Ca3TaTi2O9 (P-3m1)

Ca3TaTi2O9 was derived from Ba3TaTi2O9 (P-3m1; itself a constructed crystal) by replacing Ba by Ca.

Structure relaxed by r2SCAN in the program VASP. Relaxed separately: the machine-learned potential MACE-MPA-0.

Computing times, on virtual CPUs of a shared AMD EPYC server
Method | k-points | One run
r2SCAN (VASP) | 7×7×5 | not given
r2SCAN (GPAW) | 7×7×5 | 45 min on 8 CPUs
MS-B86bl (VASP) | 7×7×5 | not given
MACE-MPA-0 | n/a | 1 s on 1 CPU
PBEsol+DMFT (w2dynamics) | 8×8×6 | not given
One run is the wall time to compute the 15-atom cell from scratch, at fixed geometry with those k-points, plus any analysis of its bands, orbitals and charges, which differs between methods. DMFT's k-points and times are for primitive cells, which can have fewer atoms, and one run covers its bands and all the iterations of its loop.

A machine-learned potential finds that this structure, once disturbed, distorts and gains at least 42 meV per atom. The density of states is a broadened average over interpolated bands, and can be 20% or more from the value at the Fermi level itself.

The crystal is trigonal (P-3m1). Its primitive cell in extended XYZ format, in Å:
15
Lattice="5.5215 0 0 -2.7608 4.7818 0 0 0 6.7993" pbc="T T T"
O 2.761 0 0
O -1.38 2.391 0
O 1.38 2.391 0
O -1.379 3.984 4.555
O 4.14 0.797 2.245
O 0 1.595 4.555
O 2.761 3.187 2.245
O 1.379 3.984 4.555
O 1.381 0.797 2.245
Ti 0 3.188 5.695
Ti 2.761 1.594 1.104
Ca 0 0 0
Ca 0 3.188 2.102
Ca 2.761 1.594 4.697
Ta 0 0 3.4

Formation energy (eV/atom): r2SCAN gives −3.341, MACE-MPA-0 gives −3.175
Volume per atom (Å³): r2SCAN gives 11.97, MACE-MPA-0 gives 12.24
Density of states within 0.4 eV of E_F (states/eV per atom): r2SCAN gives 0.20

It has no band gap in r2SCAN, and the states at the Fermi level are mainly Ti d. Dynamical mean-field theory (PBEsol+DMFT in w2dynamics; U = 4.6 eV and J = 0.57 eV on Ti d; a static U of 8 eV on O p) describes the paramagnet at 600 K. Such results depend on U and J, and some true Mott insulators stay metals. The paramagnet is a Fermi liquid. It has a mass enhancement of 1.2 and no large unscreened d moment.

At 0 K, MACE-MPA-0 finds it unstable, with imaginary vibration at the zone centre (down to 144i cm⁻¹).